Relaxed structures from a DFT study of Hf(NMe2)4 adsorbed on Mo(110), with half a layer of O in threefold hollows (2×1)

They can include metastable forms and reference structures, such as a clean host or a free molecule. Learned potentials proposed many of the starting structures, and made any amorphous part.

A slab (C8H24HfMo64N4O8), relaxed in r2SCAN+rVV10 with the first 32 atoms held:
109
Lattice="10.8912 0 0 -3.6304 10.2683 0 0 0 32" pbc="T T F"
Mo 0.908 1.284 5
Mo 3.63 1.284 5
Mo 6.353 1.284 5
Mo 9.076 1.284 5
Mo 0 3.851 5
Mo 2.723 3.851 5
Mo 5.446 3.851 5
Mo 8.168 3.851 5
Mo -0.908 6.418 5
Mo 1.815 6.418 5
Mo 4.538 6.418 5
Mo 7.261 6.418 5
Mo -1.815 8.985 5
Mo 0.908 8.985 5
Mo 3.63 8.985 5
Mo 6.353 8.985 5
Mo 0 0 7.223
Mo 2.723 0 7.223
Mo 5.446 0 7.223
Mo 8.168 0 7.223
Mo -0.908 2.567 7.223
Mo 1.815 2.567 7.223
Mo 4.538 2.567 7.223
Mo 7.261 2.567 7.223
Mo -1.815 5.134 7.223
Mo 0.908 5.134 7.223
Mo 3.63 5.134 7.223
Mo 6.353 5.134 7.223
Mo -2.723 7.701 7.223
Mo 0 7.701 7.223
Mo 2.723 7.701 7.223
Mo 5.446 7.701 7.223
Mo 3.609 1.288 9.415
Mo 9.052 1.299 9.422
Mo 2.714 3.876 9.444
Mo 8.142 3.874 9.437
Mo 1.83 6.416 9.444
Mo 7.263 6.42 9.446
Mo 0.893 9.005 9.419
Mo 6.335 9.014 9.406
Mo 0.903 1.293 9.477
Mo 6.343 1.291 9.482
Mo -0.02 3.876 9.483
Mo 5.421 3.874 9.493
Mo -0.903 6.426 9.486
Mo 4.552 6.422 9.498
Mo -1.822 8.995 9.467
Mo 3.621 8.995 9.476
Mo 5.332 0.066 11.628
Mo 10.778 0.065 11.632
Mo 4.391 2.631 11.591
Mo 9.823 2.643 11.597
Mo 2.619 7.765 11.601
Mo 8.067 7.835 11.583
Mo 1.794 2.514 11.669
Mo 7.226 2.53 11.684
Mo 0.908 5.086 11.675
Mo 6.421 5.154 11.718
Mo 0.025 7.654 11.67
Mo 5.457 7.692 11.651
Mo -0.882 10.242 11.679
Mo 4.547 10.243 11.686
Mo 8.929 5.156 11.759
Mo 3.458 5.097 11.873
O 1.287 0.89 12.811
O 6.747 0.901 12.816
O 0.358 3.448 12.795
O -0.439 6.057 12.844
O -1.362 8.627 12.791
O 4.047 8.615 12.797
O 5.791 3.468 12.912
O 5.092 6.146 12.948
N 7.738 5.281 13.81
H 7.506 7.392 13.978
N 3.306 4.662 14.129
H 3.223 2.537 14.231
H 8.18 3.236 14.276
H -1.32 4.341 14.41
H 2.931 6.741 14.424
H -1.772 6.792 14.424
H 1.675 3.342 14.523
H 1.478 5.71 14.45
C 8.052 6.572 14.465
C 8.491 4.243 14.566
H 5.152 1.705 14.663
C 2.753 3.414 14.687
Hf 5.479 4.839 14.653
C 2.535 5.772 14.736
H 5.547 7.957 14.749
H 7.733 6.561 15.514
C 5.587 1.857 15.649
H 8.309 4.358 15.641
H 6.531 1.295 15.665
H 2.942 3.366 15.768
H 2.589 5.722 15.83
C 5.288 7.746 15.786
N 5.807 3.264 15.927
N 5.225 6.319 16.049
H 4.315 8.223 15.973
H 4.917 1.403 16.395
H 6.027 8.244 16.433
H 7.425 2.814 17.203
C 6.491 3.397 17.201
H 6.748 4.436 17.415
C 4.739 6.104 17.401
H 4.543 5.049 17.591
H 3.802 6.655 17.566
H 5.879 3.023 18.035
H 5.455 6.463 18.156

A slab (C8H24HfMo64N4O8), relaxed in r2SCAN+rVV10 with the first 32 atoms held:
109
Lattice="10.8912 0 0 -3.6304 10.2683 0 0 0 32" pbc="T T F"
Mo 0.908 1.284 5
Mo 3.63 1.284 5
Mo 6.353 1.284 5
Mo 9.076 1.284 5
Mo 0 3.851 5
Mo 2.723 3.851 5
Mo 5.446 3.851 5
Mo 8.168 3.851 5
Mo -0.908 6.418 5
Mo 1.815 6.418 5
Mo 4.538 6.418 5
Mo 7.261 6.418 5
Mo -1.815 8.985 5
Mo 0.908 8.985 5
Mo 3.63 8.985 5
Mo 6.353 8.985 5
Mo 0 0 7.223
Mo 2.723 0 7.223
Mo 5.446 0 7.223
Mo 8.168 0 7.223
Mo -0.908 2.567 7.223
Mo 1.815 2.567 7.223
Mo 4.538 2.567 7.223
Mo 7.261 2.567 7.223
Mo -1.815 5.134 7.223
Mo 0.908 5.134 7.223
Mo 3.63 5.134 7.223
Mo 6.353 5.134 7.223
Mo -2.723 7.701 7.223
Mo 0 7.701 7.223
Mo 2.723 7.701 7.223
Mo 5.446 7.701 7.223
Mo 9.083 1.288 9.438
Mo 2.706 3.866 9.412
Mo 8.152 3.878 9.416
Mo 1.795 6.427 9.413
Mo 7.242 6.432 9.422
Mo 0.871 9.01 9.438
Mo 6.346 9.005 9.433
Mo 0.926 1.28 9.511
Mo 3.628 1.279 9.463
Mo 6.364 1.296 9.479
Mo -0.007 3.858 9.476
Mo 5.44 3.861 9.469
Mo -0.916 6.43 9.485
Mo 4.535 6.423 9.474
Mo -1.842 9.003 9.503
Mo 3.615 9.004 9.465
Mo 4.434 2.687 11.602
Mo 9.873 2.674 11.592
Mo 3.532 5.187 11.63
Mo 8.967 5.215 11.617
Mo 2.569 7.767 11.57
Mo 8.035 7.831 11.638
Mo 5.359 0.017 11.739
Mo 1.814 2.509 11.681
Mo 7.281 2.532 11.658
Mo 0.94 5.102 11.677
Mo 6.389 5.118 11.682
Mo -0.027 7.657 11.688
Mo 5.439 7.652 11.674
Mo 4.533 10.232 11.662
Mo 10.704 0.018 11.794
Mo -0.818 10.266 11.817
O 0.448 3.493 12.799
O 5.912 3.504 12.795
O -0.485 6.018 12.806
O 4.922 6.032 12.813
O 3.974 8.568 12.753
O 6.857 0.93 12.854
O 1.398 0.929 13
O -1.43 8.55 13.014
N 4.235 0.156 13.549
H 3.807 2.233 13.797
H 0.865 8.356 14.048
N 10.027 0.036 14.147
H -0.482 2.133 14.214
C 4.338 1.407 14.305
H 8.694 1.675 14.349
H -1.893 6.504 14.432
H 5.382 1.695 14.453
C 0.964 9.349 14.492
Hf -2.447 9.665 14.532
C 9.72 1.399 14.622
H 5.593 8.375 14.593
H 4.423 9.702 14.673
H 2.005 9.469 14.815
C 5.458 9.42 14.87
H 1.369 2.468 15.111
H 7.454 6.042 15.18
H 3.84 1.299 15.268
C 8.397 6.59 15.334
H 0.329 9.39 15.389
H 9.792 1.447 15.717
N -2.734 7.981 15.672
H 5.63 9.524 15.947
N 1.769 0.623 16.074
C 1.65 2.075 16.088
H -1.952 6.08 16.144
H 2.6 2.549 16.373
H 0.901 2.406 16.822
H 6.533 7.526 16.952
C 7.502 8.047 16.968
C 2.39 0.178 17.309
H 7.325 9.079 17.277
H -1.137 9.362 17.33
H 3.393 0.619 17.43
H 8.116 7.565 17.742
H 1.802 0.485 18.187

A slab (C8H24HfMo64N4O8), relaxed in r2SCAN+rVV10 with the first 32 atoms held:
109
Lattice="10.8912 0 0 -3.6304 10.2683 0 0 0 32" pbc="T T F"
Mo 0.908 1.284 5
Mo 3.63 1.284 5
Mo 6.353 1.284 5
Mo 9.076 1.284 5
Mo 0 3.851 5
Mo 2.723 3.851 5
Mo 5.446 3.851 5
Mo 8.168 3.851 5
Mo -0.908 6.418 5
Mo 1.815 6.418 5
Mo 4.538 6.418 5
Mo 7.261 6.418 5
Mo -1.815 8.985 5
Mo 0.908 8.985 5
Mo 3.63 8.985 5
Mo 6.353 8.985 5
Mo 0 0 7.223
Mo 2.723 0 7.223
Mo 5.446 0 7.223
Mo 8.168 0 7.223
Mo -0.908 2.567 7.223
Mo 1.815 2.567 7.223
Mo 4.538 2.567 7.223
Mo 7.261 2.567 7.223
Mo -1.815 5.134 7.223
Mo 0.908 5.134 7.223
Mo 3.63 5.134 7.223
Mo 6.353 5.134 7.223
Mo -2.723 7.701 7.223
Mo 0 7.701 7.223
Mo 2.723 7.701 7.223
Mo 5.446 7.701 7.223
Mo 3.599 1.306 9.433
Mo 9.06 1.298 9.429
Mo 8.165 3.873 9.441
Mo 1.803 6.436 9.399
Mo 0.896 9.007 9.413
Mo 6.324 8.994 9.414
Mo 0.88 1.287 9.474
Mo 6.342 1.306 9.478
Mo 2.715 3.843 9.457
Mo -0.004 3.861 9.494
Mo 5.451 3.86 9.483
Mo -0.906 6.425 9.494
Mo 4.531 6.425 9.466
Mo 7.271 6.43 9.453
Mo -1.82 8.99 9.469
Mo 3.624 8.995 9.478
Mo 5.334 0.094 11.605
Mo 10.775 0.089 11.605
Mo 9.868 2.724 11.633
Mo 0.915 5.113 11.627
Mo 3.502 5.268 11.6
Mo 2.633 7.765 11.624
Mo 8.049 7.804 11.603
Mo -0.926 10.225 11.649
Mo 7.266 2.532 11.685
Mo 4.423 2.562 11.735
Mo 6.332 5.08 11.659
Mo 0.031 7.659 11.656
Mo 5.469 7.678 11.678
Mo 4.56 10.232 11.699
Mo 1.856 2.546 11.817
Mo 8.887 5.132 11.86
O 1.268 0.825 12.831
O 6.756 0.895 12.817
O 5.874 3.468 12.827
O 4.992 6.054 12.811
O -1.362 8.604 12.787
O 4.014 8.606 12.814
O -0.357 6.075 12.928
O 0.469 3.507 13.039
N 3.253 2.672 13.521
H 2.876 4.764 13.775
H 3.533 0.598 13.974
N 8.448 5.148 14.229
C 3.218 3.879 14.338
H -2.057 7.242 14.347
H 7.115 6.797 14.424
C 3.474 1.57 14.47
H 7.691 3.195 14.607
Hf -0.364 4.62 14.564
H -0.007 1.433 14.661
H 6.496 4.49 14.75
C 8.132 6.503 14.724
H 0.108 7.719 14.693
H 4.205 4.107 14.755
C 7.539 4.225 14.932
H 4.421 1.726 15.001
H 2.653 1.524 15.196
H 2.503 3.754 15.162
H 1.814 7.651 15.165
C 0.791 7.384 15.473
C -0.432 1.638 15.643
H 9.475 1.148 15.703
N 0.664 5.956 15.722
H 8.167 6.525 15.823
N -0.532 3.065 15.879
H 7.718 4.282 16.012
H 0.212 1.157 16.396
H 0.565 7.958 16.383
H 2.569 5.818 16.636
C 1.513 5.584 16.842
H 1.439 4.518 17.057
C -0.986 3.33 17.232
H 8.927 2.867 17.427
H -1.08 4.405 17.416
H 1.233 6.136 17.751
H -0.283 2.928 17.977

The free adsorbate (C8H24HfN4), relaxed in r2SCAN+rVV10:
37
C8H24HfN4
Hf -0.02 -0.028 0.02
C -0.821 1.319 2.657
N -0.238 1.502 1.344
C 0.235 2.856 1.152
H -0.102 1.547 3.46
H -1.693 1.973 2.809
H -1.155 0.286 2.792
H -0.583 3.587 1.24
H 0.683 2.973 0.162
H 0.998 3.132 1.896
C -0.487 -3.042 0.947
N 0.208 -1.779 1.024
C 1.248 -1.782 2.033
H -0.965 -3.303 1.904
H -1.268 -3.001 0.185
H 0.194 -3.868 0.692
H 1.74 -0.802 2.088
H 2.029 -2.528 1.822
H 0.848 -1.997 3.035
C -2.927 0.647 -1.097
N -1.69 -0.097 -1.132
C -1.627 -1.006 -2.26
H -3.799 -0.019 -1.014
H -3.067 1.246 -2.01
H -2.937 1.325 -0.243
H -2.424 -1.763 -2.222
H -1.718 -0.477 -3.221
H -0.669 -1.541 -2.276
C 1.467 1.275 -2.29
N 1.58 0.335 -1.194
C 2.893 -0.268 -1.14
H 0.458 1.696 -2.337
H 2.173 2.113 -2.187
H 1.67 0.797 -3.261
H 2.957 -0.983 -0.316
H 3.131 -0.81 -2.068
H 3.683 0.484 -0.994

A slab (C8H24HfMo64N4O8), relaxed in rev-vdW-DF2 with the first 32 atoms held:
109
Lattice="10.9054 0 0 -3.6351 10.2817 0 0 0 32.0416" pbc="T T F"
Mo 0.909 1.286 5.007
Mo 3.635 1.286 5.007
Mo 6.361 1.286 5.007
Mo 9.088 1.286 5.007
Mo 0 3.856 5.007
Mo 2.727 3.856 5.007
Mo 5.453 3.856 5.007
Mo 8.179 3.856 5.007
Mo -0.909 6.426 5.007
Mo 1.817 6.426 5.007
Mo 4.544 6.426 5.007
Mo 7.27 6.426 5.007
Mo -1.817 8.997 5.007
Mo 0.909 8.997 5.007
Mo 3.635 8.997 5.007
Mo 6.361 8.997 5.007
Mo 0 0 7.232
Mo 2.727 0 7.232
Mo 5.453 0 7.232
Mo 8.179 0 7.232
Mo -0.909 2.57 7.232
Mo 1.817 2.57 7.232
Mo 4.544 2.57 7.232
Mo 7.27 2.57 7.232
Mo -1.817 5.141 7.232
Mo 0.909 5.141 7.232
Mo 3.635 5.141 7.232
Mo 6.361 5.141 7.232
Mo -2.727 7.711 7.232
Mo 0 7.711 7.232
Mo 2.727 7.711 7.232
Mo 5.453 7.711 7.232
Mo 3.611 1.291 9.425
Mo 9.062 1.302 9.431
Mo 8.15 3.881 9.447
Mo 0.893 9.017 9.43
Mo 6.342 9.026 9.417
Mo 0.901 1.295 9.488
Mo 6.35 1.293 9.493
Mo -0.023 3.88 9.494
Mo 2.717 3.882 9.454
Mo 5.43 3.882 9.503
Mo -0.906 6.435 9.496
Mo 1.832 6.424 9.457
Mo 4.555 6.426 9.514
Mo 7.271 6.43 9.457
Mo -1.826 9.007 9.479
Mo 3.624 9.006 9.489
Mo 5.335 0.074 11.641
Mo 10.788 0.077 11.646
Mo 4.387 2.646 11.607
Mo 9.834 2.649 11.612
Mo 2.623 7.782 11.617
Mo 8.079 7.847 11.598
Mo 1.789 2.523 11.685
Mo 7.225 2.541 11.692
Mo 0.899 5.096 11.684
Mo 6.416 5.166 11.733
Mo 0.017 7.67 11.679
Mo 5.461 7.707 11.665
Mo -0.891 10.262 11.691
Mo 4.546 10.265 11.695
Mo 8.935 5.176 11.772
Mo 3.454 5.11 11.906
O 1.294 0.893 12.839
O 6.761 0.907 12.839
O 0.356 3.453 12.816
O -1.362 8.641 12.817
O 4.062 8.635 12.822
O 5.794 3.476 12.923
O -0.435 6.065 12.867
O 5.095 6.157 12.975
N 7.749 5.279 13.845
H 7.525 7.398 14.028
N 3.249 4.791 14.179
H 2.954 2.68 14.342
H 8.173 3.214 14.284
H 3.058 6.918 14.406
H -1.331 4.318 14.471
H 1.513 6.009 14.468
C 8.076 6.567 14.507
H -1.752 6.785 14.457
H 4.854 1.727 14.576
C 8.481 4.222 14.602
H 1.501 3.652 14.665
Hf 5.458 4.827 14.683
C 2.594 3.617 14.794
C 2.581 5.99 14.752
H 5.533 7.934 14.838
H 6.213 1.137 15.543
C 5.325 1.798 15.565
H 7.77 6.545 15.568
H 8.277 4.323 15.684
N 5.695 3.169 15.887
H 2.816 3.583 15.877
H 2.637 5.971 15.855
C 5.347 7.708 15.896
N 5.277 6.272 16.14
H 4.392 8.199 16.168
H 4.615 1.388 16.312
H 6.145 8.187 16.499
H 7.316 2.522 17.089
C 6.427 3.183 17.146
H 6.777 4.192 17.406
C 4.868 6.037 17.519
H 4.666 4.974 17.703
H 3.941 6.599 17.749
H 5.805 2.814 17.987
H 5.635 6.378 18.243

A slab (C8H24HfMo64N4O8), relaxed in vdW-DF2 with the first 32 atoms held:
109
Lattice="11.1831 0 0 -3.7277 10.5435 0 0 0 32.8576" pbc="T T F"
Mo 0.932 1.318 5.134
Mo 3.727 1.318 5.134
Mo 6.523 1.318 5.134
Mo 9.319 1.318 5.134
Mo 0 3.954 5.134
Mo 2.796 3.954 5.134
Mo 5.592 3.954 5.134
Mo 8.387 3.954 5.134
Mo -0.932 6.59 5.134
Mo 1.864 6.59 5.134
Mo 4.66 6.59 5.134
Mo 7.456 6.59 5.134
Mo -1.864 9.226 5.134
Mo 0.932 9.226 5.134
Mo 3.727 9.226 5.134
Mo 6.523 9.226 5.134
Mo 0 0 7.417
Mo 2.796 0 7.417
Mo 5.592 0 7.417
Mo 8.387 0 7.417
Mo -0.932 2.636 7.417
Mo 1.864 2.636 7.417
Mo 4.66 2.636 7.417
Mo 7.456 2.636 7.417
Mo -1.864 5.272 7.417
Mo 0.932 5.272 7.417
Mo 3.727 5.272 7.417
Mo 6.523 5.272 7.417
Mo -2.796 7.907 7.417
Mo 0 7.907 7.417
Mo 2.796 7.907 7.417
Mo 5.592 7.907 7.417
Mo 0.924 1.326 9.731
Mo 3.708 1.323 9.674
Mo 6.513 1.325 9.74
Mo 9.293 1.333 9.679
Mo -0.023 3.981 9.737
Mo 2.784 3.986 9.694
Mo 5.574 3.979 9.731
Mo 8.369 3.978 9.682
Mo -0.924 6.595 9.743
Mo 1.888 6.586 9.704
Mo 7.473 6.6 9.683
Mo -1.869 9.24 9.723
Mo 0.911 9.249 9.669
Mo 3.72 9.236 9.734
Mo 6.497 9.257 9.657
Mo 4.668 6.599 9.752
Mo 5.46 0.057 11.944
Mo 11.049 0.06 11.945
Mo 4.474 2.738 11.902
Mo 10.047 2.747 11.913
Mo 6.528 5.251 11.927
Mo 2.676 7.988 11.907
Mo 8.267 8.041 11.881
Mo 1.841 2.566 11.981
Mo 7.419 2.594 12.006
Mo 0.941 5.211 11.993
Mo 0.037 7.848 11.979
Mo 5.623 7.88 11.967
Mo -0.891 10.505 12.002
Mo 4.682 10.509 12.007
Mo 9.1 5.279 12.163
Mo 3.513 5.205 12.294
O 1.307 0.897 13.131
O 6.907 0.914 13.141
O 0.369 3.518 13.119
O -1.413 8.835 13.107
O 4.17 8.829 13.125
O 5.974 3.593 13.244
O -0.435 6.215 13.163
O 5.322 6.284 13.299
N 8.109 5.368 14.492
N 3.423 4.886 14.589
H 7.957 7.501 14.665
H 3.158 2.765 14.773
H 3.188 7.015 14.845
H 8.621 3.312 14.866
H 1.67 6.089 14.944
H 5.146 1.838 15.016
H 1.683 3.699 15.049
H -1.189 4.436 14.989
H -1.609 6.87 14.995
Hf 5.763 4.967 15.083
C 8.508 6.675 15.12
C 2.765 3.687 15.203
C 8.925 4.31 15.188
C 2.737 6.087 15.195
H 5.853 8.096 15.204
H 6.498 1.256 15.978
C 5.612 1.906 15.996
H 8.275 6.667 16.191
C 5.616 7.904 16.249
N 5.981 3.298 16.317
H 2.961 3.668 16.283
H 8.786 4.377 16.274
H 2.823 6.059 16.287
N 5.542 6.455 16.529
H 4.654 8.393 16.461
H 4.911 1.503 16.741
H 6.382 8.391 16.871
H 7.541 2.649 17.61
C 6.672 3.322 17.622
H 7.029 4.322 17.868
C 5.109 6.256 17.925
H 4.903 5.207 18.131
H 4.189 6.823 18.128
H 6.008 2.987 18.433
H 5.869 6.608 18.639

A slab (C8H24HfMo64N4O8), relaxed in rev-vdW-DF2 with the first 32 atoms held:
109
Lattice="10.9054 0 0 -3.6351 10.2817 0 0 0 32.0416" pbc="T T F"
Mo 0.909 1.286 5.007
Mo 3.635 1.286 5.007
Mo 6.361 1.286 5.007
Mo 9.088 1.286 5.007
Mo 0 3.856 5.007
Mo 2.727 3.856 5.007
Mo 5.453 3.856 5.007
Mo 8.179 3.856 5.007
Mo -0.909 6.426 5.007
Mo 1.817 6.426 5.007
Mo 4.544 6.426 5.007
Mo 7.27 6.426 5.007
Mo -1.817 8.997 5.007
Mo 0.909 8.997 5.007
Mo 3.635 8.997 5.007
Mo 6.361 8.997 5.007
Mo 0 0 7.232
Mo 2.727 0 7.232
Mo 5.453 0 7.232
Mo 8.179 0 7.232
Mo -0.909 2.57 7.232
Mo 1.817 2.57 7.232
Mo 4.544 2.57 7.232
Mo 7.27 2.57 7.232
Mo -1.817 5.141 7.232
Mo 0.909 5.141 7.232
Mo 3.635 5.141 7.232
Mo 6.361 5.141 7.232
Mo -2.727 7.711 7.232
Mo 0 7.711 7.232
Mo 2.727 7.711 7.232
Mo 5.453 7.711 7.232
Mo 3.601 1.31 9.444
Mo 9.071 1.299 9.441
Mo 1.804 6.447 9.41
Mo 0.895 9.021 9.424
Mo 6.331 9.006 9.423
Mo 0.881 1.291 9.488
Mo 6.349 1.31 9.491
Mo 2.716 3.846 9.47
Mo -0.003 3.864 9.5
Mo 5.457 3.864 9.49
Mo 8.177 3.881 9.454
Mo -0.91 6.429 9.507
Mo 4.535 6.434 9.476
Mo 7.281 6.438 9.464
Mo -1.824 9.003 9.479
Mo 3.627 9.007 9.49
Mo 5.339 0.099 11.623
Mo 10.783 0.092 11.62
Mo 0.908 5.122 11.639
Mo 3.509 5.278 11.61
Mo 2.632 7.789 11.637
Mo 8.058 7.815 11.616
Mo 7.27 2.539 11.695
Mo 4.428 2.578 11.747
Mo 9.881 2.736 11.65
Mo 6.336 5.091 11.668
Mo 0.021 7.678 11.665
Mo 5.47 7.691 11.688
Mo -0.939 10.244 11.658
Mo 4.558 10.249 11.708
Mo 1.852 2.555 11.838
Mo 8.897 5.142 11.894
O 6.772 0.897 12.843
O 5.887 3.475 12.849
O 4.998 6.062 12.833
O -1.366 8.619 12.812
O 4.027 8.616 12.839
O 1.262 0.831 12.855
O -0.355 6.1 12.949
O 0.472 3.515 13.068
N 3.264 2.665 13.545
H 2.894 4.765 13.805
H 3.536 0.576 13.98
N 8.473 5.143 14.277
C 3.227 3.87 14.372
H -2.116 7.26 14.389
C 3.49 1.551 14.488
H 7.076 6.749 14.485
H 7.773 3.153 14.627
Hf -0.332 4.655 14.604
H -0.045 1.479 14.702
H 0.015 7.772 14.744
H 4.219 4.093 14.802
H 6.53 4.418 14.784
C 8.112 6.49 14.776
H 4.454 1.698 15.01
C 7.588 4.181 14.968
H 2.674 1.505 15.231
H 2.502 3.739 15.197
H 1.742 7.789 15.194
C 0.73 7.463 15.516
C -0.41 1.689 15.716
H 9.5 1.21 15.833
N 0.683 6.023 15.754
H 8.16 6.514 15.883
N -0.475 3.121 15.966
H 7.764 4.23 16.058
H 0.275 1.19 16.432
H 0.487 8.02 16.443
H 2.635 5.959 16.598
C 1.589 5.68 16.842
H 1.565 4.603 17.058
C -0.867 3.386 17.342
H -0.934 4.469 17.538
H 9.052 2.937 17.576
H 1.319 6.222 17.771
H -0.138 2.959 18.06

A slab (C8H24HfMo64N4O8), relaxed in vdW-DF2 with the first 32 atoms held:
109
Lattice="11.1831 0 0 -3.7277 10.5435 0 0 0 32.8576" pbc="T T F"
Mo 0.932 1.318 5.134
Mo 3.727 1.318 5.134
Mo 6.523 1.318 5.134
Mo 9.319 1.318 5.134
Mo 0 3.954 5.134
Mo 2.796 3.954 5.134
Mo 5.592 3.954 5.134
Mo 8.387 3.954 5.134
Mo -0.932 6.59 5.134
Mo 1.864 6.59 5.134
Mo 4.66 6.59 5.134
Mo 7.456 6.59 5.134
Mo -1.864 9.226 5.134
Mo 0.932 9.226 5.134
Mo 3.727 9.226 5.134
Mo 6.523 9.226 5.134
Mo 0 0 7.417
Mo 2.796 0 7.417
Mo 5.592 0 7.417
Mo 8.387 0 7.417
Mo -0.932 2.636 7.417
Mo 1.864 2.636 7.417
Mo 4.66 2.636 7.417
Mo 7.456 2.636 7.417
Mo -1.864 5.272 7.417
Mo 0.932 5.272 7.417
Mo 3.727 5.272 7.417
Mo 6.523 5.272 7.417
Mo -2.796 7.907 7.417
Mo 0 7.907 7.417
Mo 2.796 7.907 7.417
Mo 5.592 7.907 7.417
Mo 1.847 6.613 9.644
Mo 0.905 1.323 9.734
Mo 3.689 1.349 9.694
Mo 6.508 1.347 9.735
Mo 9.302 1.332 9.68
Mo 2.793 3.939 9.721
Mo 5.603 3.963 9.736
Mo 8.385 3.98 9.692
Mo 4.653 6.601 9.713
Mo 7.464 6.607 9.699
Mo -1.865 9.233 9.721
Mo 0.919 9.249 9.668
Mo 3.724 9.235 9.734
Mo 6.493 9.236 9.662
Mo 0.004 3.96 9.755
Mo -0.93 6.595 9.755
Mo 5.455 0.114 11.915
Mo 11.045 0.09 11.919
Mo 10.118 2.787 11.942
Mo 0.96 5.239 11.941
Mo 3.583 5.432 11.892
Mo 2.69 7.972 11.939
Mo 8.249 8.011 11.906
Mo 7.479 2.595 11.993
Mo 6.519 5.207 11.965
Mo 0.04 7.858 11.973
Mo 5.631 7.878 11.988
Mo -0.954 10.487 11.961
Mo 4.689 10.495 12.008
Mo 4.53 2.616 12.091
Mo 9.117 5.276 12.148
Mo 1.926 2.62 12.18
O 6.952 0.911 13.137
O 5.13 6.203 13.124
O -1.407 8.812 13.113
O 4.118 8.823 13.136
O 1.282 0.835 13.16
O 6.054 3.561 13.158
O -0.362 6.218 13.261
O 0.445 3.619 13.395
N 3.371 2.692 13.96
H 3.13 4.811 14.262
H 3.541 0.585 14.399
C 3.386 3.905 14.818
N 8.723 5.257 14.798
C 3.56 1.547 14.906
H 7.282 6.842 14.949
H -2.215 7.39 14.854
Hf -0.327 4.789 15.003
H 0.119 1.568 15.113
H 8.023 3.257 15.119
H 6.761 4.491 15.195
H 0.004 7.919 15.162
H 4.377 4.055 15.261
C 8.311 6.623 15.257
H 4.53 1.644 15.409
C 7.801 4.273 15.446
H 2.652 3.797 15.624
H 1.725 7.972 15.587
H 2.764 1.545 15.659
C 0.731 7.633 15.92
C -0.258 1.76 16.116
H 9.966 1.233 16.235
N 0.714 6.173 16.163
N -0.408 3.206 16.355
H 8.346 6.681 16.355
H 7.907 4.321 16.537
H 0.448 1.315 16.834
H 0.488 8.179 16.843
H 2.676 6.14 17.003
C 1.647 5.847 17.259
H 1.641 4.778 17.472
C -0.826 3.452 17.75
H -0.962 4.521 17.937
H 9.409 2.945 17.977
H 1.374 6.383 18.179
H -0.075 3.079 18.461
